Relaxed surfaces of Ac2Pb2O7 (Imma)

Miller indices refer to the conventional cell with roughly a = 8.0 Å, b = 11.0 Å, c = 8.0 Å. A slab's termination, or an adsorbate's site, needn't be the most stable one. Unless it was free, the lattice is the bulk crystal's, which may come from another functional.

A (010) slab (8 Ac, 28 O and 8 Pb atoms), relaxed in r2SCAN+rVV10:
44
Lattice="7.904 0 0 0 7.905 0 0 0 26.9286" pbc="T T F"
Pb 1.542 6.167 7.88
Ac 6.201 2.042 8.187
O 7.636 7.683 8.152
O 6.391 7.648 8.963
O 5.911 4.145 9.291
O 2.441 7.434 9.347
O 1.468 4.751 9.477
O 4.383 1.676 9.605
O 7.893 2.226 9.722
Ac 0.262 0.131 10.741
Ac 3.761 3.766 10.706
Pb 7.693 4.108 10.661
Pb 3.976 7.82 10.721
O 3.932 5.926 11.809
O 5.731 0.264 11.888
O 7.825 5.899 11.91
O 6.07 3.597 12.02
O 2.407 0.464 12.063
O 1.535 3.566 12.08
Pb 5.885 1.931 13.388
O 3.919 2.893 13.44
Ac 5.883 5.96 13.433
O 7.871 1.06 13.488
Pb 1.933 2.022 13.541
Ac 1.931 5.898 13.495
O 5.487 0.386 14.849
O 2.118 0.356 14.909
O 6.359 3.488 14.865
O 1.779 3.689 15.041
O 3.873 5.958 15.019
O 7.884 5.931 15.12
Ac 7.713 0.187 16.222
Ac 4.214 3.822 16.187
Pb 0.024 4.038 16.208
Pb 3.741 7.749 16.267
O 3.941 1.727 17.206
O 0.431 2.276 17.323
O 5.42 7.106 17.452
O 6.393 4.423 17.582
O 1.959 7.712 17.638
O 2.439 4.209 17.965
Ac 2.249 1.91 18.742
O 3.684 4.174 18.776
Pb 5.494 5.691 19.048

A (110) slab (16 Ac, 56 O and 16 Pb atoms), relaxed in r2SCAN+rVV10 with the first 38 atoms held:
88
Lattice="7.8868 0 0 0.0363 13.6813 0 0 0 28.6881" pbc="T T F"
O 7.73 6.832 12.039
O 3.805 13.673 12.039
O 0.415 0.225 12.118
O 4.377 7.066 12.118
Pb 0.018 2.273 12.733
Ac 3.961 2.273 12.733
Ac 1.998 5.694 12.733
Pb 5.942 5.694 12.733
Ac 0.036 9.114 12.733
Pb 3.979 9.114 12.733
Pb 2.017 12.534 12.733
Ac 5.96 12.534 12.733
O 7.507 4.322 13.348
O 3.582 11.162 13.348
O 4.154 4.556 13.427
O 0.229 11.396 13.427
O 6.223 1.429 13.824
O 2.297 8.27 13.824
O 1.475 2.507 14.344
O 5.437 9.347 14.344
O 6.064 6.088 14.864
O 2.139 12.929 14.864
O 3.972 1.801 15.34
O 1.919 5.85 15.261
O 0.047 8.642 15.34
O 5.88 12.691 15.261
Pb 1.998 1.127 15.955
Pb 5.941 1.127 15.955
Ac 0.035 4.547 15.955
Ac 3.979 4.547 15.955
Pb 2.016 7.967 15.955
Pb 5.96 7.967 15.955
Ac 0.054 11.388 15.955
Ac 3.997 11.388 15.955
O 0.024 0.452 16.57
O 6.039 3.244 16.649
O 3.985 7.293 16.57
O 2.114 10.084 16.649
O 1.054 11.721 8.165
O 1.88 8.19 8.557
O 5.929 1.317 8.689
O 7.881 4.144 8.936
O 5.861 8.218 8.87
O 4.04 10.907 8.921
O 1.869 1.419 8.989
Pb 1.918 10.233 9.317
Ac 7.849 6.862 9.44
Ac 0.121 13.543 9.409
Ac 3.936 13.579 9.476
Pb 5.989 3.254 9.571
Pb 1.901 3.412 9.643
Ac 3.84 7.182 9.618
Pb 5.913 10.235 9.629
O 3.928 2.861 10.067
O 2.124 5.533 10.089
O 7.871 9.583 10.197
O 6.034 12.361 10.193
O 5.732 5.309 10.353
O 1.959 12.075 10.647
O 2.584 8.903 11.096
O 6.286 2.242 11.375
O 1.696 3.222 11.736
O 5.674 9.959 11.726
O 1.943 3.084 16.91
O 5.887 9.838 16.982
O 6.452 6.636 17.53
O 2.72 13.439 17.486
O 5.587 0.842 18.006
O 1.779 7.644 18.33
O 3.808 4.565 18.548
O 0.693 4.926 18.487
O 7.722 11.356 18.543
O 4.424 11.547 18.558
Pb 2.006 3.328 19
Ac 4.279 6.852 19.063
Pb 5.978 10.183 19.075
Pb 7.828 6.8 19.165
Ac 2.086 10.292 19.247
Ac 7.828 0.009 19.254
Ac 5.795 3.118 19.255
Pb 3.948 13.59 19.325
O 0.248 2.367 19.637
O 3.484 2.082 19.784
O 7.552 8.872 19.779
O 4.285 9.119 19.83
O 6.247 5.742 20.105
O 2.166 12.582 20.081
O 5.665 0.176 20.45

A (013) slab (16 Ac, 56 O and 16 Pb atoms), relaxed in r2SCAN+rVV10 with the first 31 atoms held:
88
Lattice="7.904 0 0 -3.952 17.1544 0 0 0 26.1393" pbc="T T F"
O 3.952 12.428 11.194
O 0 8.362 11.297
O 0 12.472 11.38
O 2.268 1.181 11.51
O 5.636 1.181 11.51
Ac 0 0 12.204
Pb 3.952 0 12.204
Pb -1.976 8.577 12.204
Pb 1.976 8.577 12.204
O -1.684 15.974 12.897
O 1.684 15.974 12.897
O 3.952 4.682 13.028
O 3.952 8.792 13.111
O 0 4.726 13.214
O -1.684 10.374 13.395
O 1.684 10.374 13.395
Ac 1.976 3.163 13.486
Ac 5.928 3.163 13.486
Pb 0 11.74 13.486
Ac 3.952 11.74 13.486
O -1.684 13.106 13.576
O 1.684 13.106 13.576
O 3.952 1.599 13.758
O 0 1.643 13.944
O 3.952 14.688 13.861
O -1.684 7.506 14.074
O 1.684 7.506 14.074
Pb 0 6.325 14.768
Ac 3.952 6.325 14.768
Pb -1.976 14.902 14.768
Pb 1.976 14.902 14.768
O 0 9.025 8.055
O 3.952 9.302 8.067
O -2.119 15.118 8.31
O 2.119 15.118 8.31
Ac 0 16.513 8.258
O 1.553 0.59 8.439
O 6.351 0.59 8.439
Pb 3.952 16.133 8.474
Ac 2.021 7.756 8.57
Ac 5.883 7.756 8.57
O 0 6.294 8.69
O 3.952 6.145 8.778
O 3.952 1.838 8.895
O -2.109 12.056 9.12
O 2.109 12.056 9.12
Pb 3.952 10.951 9.466
Ac 0 10.79 9.592
Pb 1.985 2.202 9.692
Pb 5.919 2.202 9.692
O 2.309 9.604 10.338
O 5.595 9.604 10.338
O 0 2.557 10.536
O 3.952 15.492 10.535
O 0 15.723 10.474
O 2.279 4.006 10.756
O 5.625 4.006 10.756
Ac 0 5.401 10.815
Pb 3.952 5.412 10.784
Ac -1.971 13.952 10.813
Ac 1.971 13.952 10.813
O 2.25 6.729 11.047
O 5.654 6.729 11.047
O 1.775 5.016 15.439
O 6.129 5.016 15.439
O 0 11.128 15.644
O 3.952 10.865 15.67
O 0 15.229 15.671
Pb 0 0.878 15.918
O -2.282 16.762 15.878
O 2.282 16.762 15.878
Ac -1.96 9.409 16.027
Ac 1.96 9.409 16.027
Ac 3.952 0.715 16.069
O 1.707 2.188 16.203
O 6.197 2.188 16.203
O 0 7.759 16.343
O 3.952 8.055 16.36
O -2.334 13.689 16.518
O 2.334 13.689 16.518
Pb 3.952 12.339 17.219
Ac 0 12.785 17.247
O 3.952 3.465 17.256
Pb 1.864 4.014 17.315
Pb 6.04 4.014 17.315
O -2.122 11.378 17.841
O 2.122 11.378 17.841
O 0 4.103 18.289

A (013) slab (16 Ac, 56 O and 16 Pb atoms), relaxed in r2SCAN+rVV10 with the first 31 atoms held:
88
Lattice="7.904 0 0 -3.952 17.1544 0 0 0 26.1393" pbc="T T F"
O 3.952 12.428 11.194
O 0 8.362 11.297
O 0 12.472 11.38
O 2.268 1.181 11.51
O 5.636 1.181 11.51
Ac 0 0 12.204
Pb 3.952 0 12.204
Pb -1.976 8.577 12.204
Pb 1.976 8.577 12.204
O -1.684 15.974 12.897
O 1.684 15.974 12.897
O 3.952 4.682 13.028
O 3.952 8.792 13.111
O 0 4.726 13.214
O -1.684 10.374 13.395
O 1.684 10.374 13.395
Ac 1.976 3.163 13.486
Ac 5.928 3.163 13.486
Pb 0 11.74 13.486
Ac 3.952 11.74 13.486
O -1.684 13.106 13.576
O 1.684 13.106 13.576
O 3.952 1.599 13.758
O 0 1.643 13.944
O 3.952 14.688 13.861
O -1.684 7.506 14.074
O 1.684 7.506 14.074
Pb 0 6.325 14.768
Ac 3.952 6.325 14.768
Pb -1.976 14.902 14.768
Pb 1.976 14.902 14.768
O 0 9.027 8.055
O 3.952 9.303 8.06
O -2.118 15.127 8.309
O 2.118 15.127 8.309
Ac 0 16.521 8.259
O 1.551 0.599 8.437
O 6.353 0.599 8.437
Pb 3.952 16.138 8.473
Ac 2.019 7.756 8.568
Ac 5.885 7.756 8.568
O 0 6.295 8.688
O 3.952 6.144 8.78
O 3.952 1.843 8.9
O -2.112 12.056 9.124
O 2.112 12.056 9.124
Pb 3.952 10.95 9.461
Ac 0 10.785 9.598
Pb 1.983 2.207 9.694
Pb 5.921 2.207 9.694
O 2.316 9.597 10.339
O 5.588 9.597 10.339
O 0 2.556 10.547
O 3.952 15.493 10.534
O 0 15.725 10.473
O 2.28 4.006 10.763
O 5.624 4.006 10.763
Ac 0 5.406 10.816
Pb 3.952 5.414 10.783
Ac -1.97 13.951 10.804
Ac 1.97 13.951 10.804
O 2.249 6.726 11.052
O 5.655 6.726 11.052
O 1.773 5.014 15.439
O 6.131 5.014 15.439
O 0 11.126 15.644
O 3.952 10.867 15.668
O 0 15.249 15.667
Pb 0 0.887 15.921
O -2.287 16.766 15.875
O 2.287 16.766 15.875
Ac -1.96 9.409 16.021
Ac 1.96 9.409 16.021
Ac 3.952 0.685 16.058
O 1.723 2.192 16.223
O 6.181 2.192 16.223
O 0 7.753 16.348
O 3.952 8.058 16.356
O -2.331 13.692 16.518
O 2.331 13.692 16.518
Pb 3.952 12.34 17.219
Ac 0 12.777 17.249
Pb 1.853 4.029 17.317
Pb 6.051 4.029 17.317
O 3.952 3.632 17.387
O -2.121 11.376 17.837
O 2.121 11.376 17.837
O 0 4.115 18.304

A (110) slab (24 Ac, 84 O and 24 Pb atoms), relaxed in r2SCAN+rVV10 with the first 58 atoms held:
132
Lattice="7.8868 0 0 0.0363 13.6813 0 0 0 35.1322" pbc="T T F"
O 7.507 4.322 13.348
O 3.582 11.162 13.348
O 4.154 4.556 13.427
O 0.229 11.396 13.427
O 6.223 1.429 13.824
O 2.297 8.27 13.824
O 1.475 2.507 14.344
O 5.437 9.347 14.344
O 6.064 6.088 14.864
O 2.139 12.929 14.864
O 3.972 1.801 15.34
O 1.919 5.85 15.261
O 0.047 8.642 15.34
O 5.88 12.691 15.261
Pb 1.998 1.127 15.955
Pb 5.941 1.127 15.955
Ac 0.035 4.547 15.955
Ac 3.979 4.547 15.955
Pb 2.016 7.967 15.955
Pb 5.96 7.967 15.955
Ac 0.054 11.388 15.955
Ac 3.997 11.388 15.955
O 0.024 0.452 16.57
O 6.039 3.244 16.649
O 3.985 7.293 16.57
O 2.114 10.084 16.649
O 1.893 3.005 17.046
O 5.855 9.846 17.046
O 6.482 6.587 17.566
O 2.557 13.428 17.566
O 5.66 0.824 18.086
O 1.735 7.665 18.086
O 3.804 4.538 18.483
O 7.765 11.379 18.483
O 0.45 4.772 18.562
O 4.412 11.613 18.562
Pb 2.016 3.4 19.177
Ac 5.959 3.4 19.177
Pb 0.053 6.82 19.177
Ac 3.996 6.82 19.177
Ac 2.034 10.241 19.177
Pb 5.977 10.241 19.177
Ac 0.071 13.661 19.177
Pb 4.015 13.661 19.177
O 3.581 2.028 19.792
O 7.543 8.869 19.792
O 0.228 2.262 19.871
O 4.189 9.103 19.871
O 6.258 5.976 20.268
O 2.333 12.817 20.268
O 5.436 0.213 20.788
O 1.51 7.054 20.788
O 2.138 3.795 21.308
O 6.1 10.635 21.308
O 5.879 3.556 21.705
O 1.954 10.397 21.705
O 4.008 6.348 21.784
O 0.082 13.189 21.784
O 1.227 11.756 8.131
O 1.902 8.176 8.556
O 5.957 1.295 8.702
O 1.873 1.414 8.949
O 7.888 4.118 8.941
O 5.877 8.203 8.867
O 4.061 10.874 8.921
Pb 1.949 10.209 9.306
Ac 7.861 6.822 9.381
Ac 0.149 13.517 9.357
Ac 3.943 13.544 9.405
Pb 5.995 3.232 9.572
Ac 3.861 7.171 9.64
Pb 5.922 10.209 9.647
Pb 1.911 3.385 9.653
O 3.936 2.812 10.07
O 2.152 5.501 10.073
O 7.894 9.594 10.184
O 6.067 12.34 10.164
O 5.699 5.284 10.306
O 1.94 12.047 10.642
O 2.605 8.909 11.115
O 6.282 2.346 11.438
O 5.683 9.969 11.747
O 1.707 3.202 11.753
O 7.713 6.789 11.874
O 3.857 13.671 11.876
O 0.402 0.25 12.015
O 4.409 7.047 12.118
Ac 3.986 2.249 12.715
Pb 5.944 5.634 12.664
Ac 1.993 5.676 12.719
Ac 0.047 9.098 12.721
Pb 2.02 12.521 12.697
Ac 5.975 12.543 12.707
Pb 0.036 2.246 12.779
Pb 3.974 9.134 12.774
Pb 2.006 5.697 22.313
Ac 0.038 2.205 22.414
Ac 3.978 2.183 22.374
Pb 5.943 5.667 22.439
Ac 4.02 9.151 22.431
Pb 2.046 12.508 22.425
Pb 6.024 12.49 22.409
Ac 0.041 9.169 22.467
O 0.014 5.031 23.025
O 4.072 11.822 23.095
O 6.065 7.743 23.248
O 2.067 1.016 23.263
O 5.902 0.758 23.355
O 1.952 7.581 23.391
O 6.783 11.114 23.881
O 2.485 4.44 23.965
O 1.717 12.199 24.46
O 5.728 5.311 24.841
O 4.574 2.607 24.871
O 7.703 2.286 25.033
O 3.783 9.088 25.005
O 0.514 9.278 25.053
Pb 5.923 1.056 25.446
Ac 0.344 4.579 25.486
Pb 2.048 7.868 25.492
Pb 3.876 4.497 25.587
Ac 6.016 7.976 25.746
Ac 1.842 0.842 25.767
Pb 7.895 11.311 25.797
Ac 3.907 11.41 25.759
O 4.195 0.084 26.132
O 3.61 6.579 26.23
O 7.438 13.46 26.191
O 0.343 6.835 26.279
O 2.31 3.439 26.539
O 6.114 10.315 26.524
O 1.746 11.702 26.921
